Relaxed crystal structures

Fe2Rh2Al (R-3m), relaxed in r2SCAN:
{"group": "R-3m", "cell": {"a": 4.141, "c": 13.294}, "sites": [["Fe", "6c", 0, 0, 0.2003], ["Rh", "6c", 0, 0, 0.3981], ["Al", "3a", 0, 0, 0]]}

Fe2Co2In (R-3m), relaxed in r2SCAN:
{"group": "R-3m", "cell": {"a": 4.174, "c": 13.03}, "sites": [["Fe", "6c", 0, 0, 0.2094], ["Co", "6c", 0, 0, 0.4091], ["In", "3a", 0, 0, 0]]}

Fe2Co2Ga (R-3m), relaxed in r2SCAN:
{"group": "R-3m", "cell": {"a": 4.023, "c": 12.522}, "sites": [["Fe", "6c", 0, 0, 0.2073], ["Co", "6c", 0, 0, 0.4035], ["Ga", "3a", 0, 0, 0]]}

Fe2Rh2Ga (R-3m), relaxed in r2SCAN:
{"group": "R-3m", "cell": {"a": 4.156, "c": 13.283}, "sites": [["Fe", "6c", 0, 0, 0.2], ["Rh", "6c", 0, 0, 0.3982], ["Ga", "3a", 0, 0, 0]]}

Fe2Ni2Ga (R-3m), relaxed in r2SCAN:
{"group": "R-3m", "cell": {"a": 4, "c": 12.619}, "sites": [["Fe", "6c", 0, 0, 0.2019], ["Ni", "6c", 0, 0, 0.3992], ["Ga", "3a", 0, 0, 0]]}

Fe2Cu2Ga (R-3m), relaxed in r2SCAN:
{"group": "R-3m", "cell": {"a": 4.084, "c": 12.695}, "sites": [["Fe", "6c", 0, 0, 0.1999], ["Cu", "6c", 0, 0, 0.4017], ["Ga", "3a", 0, 0, 0]]}
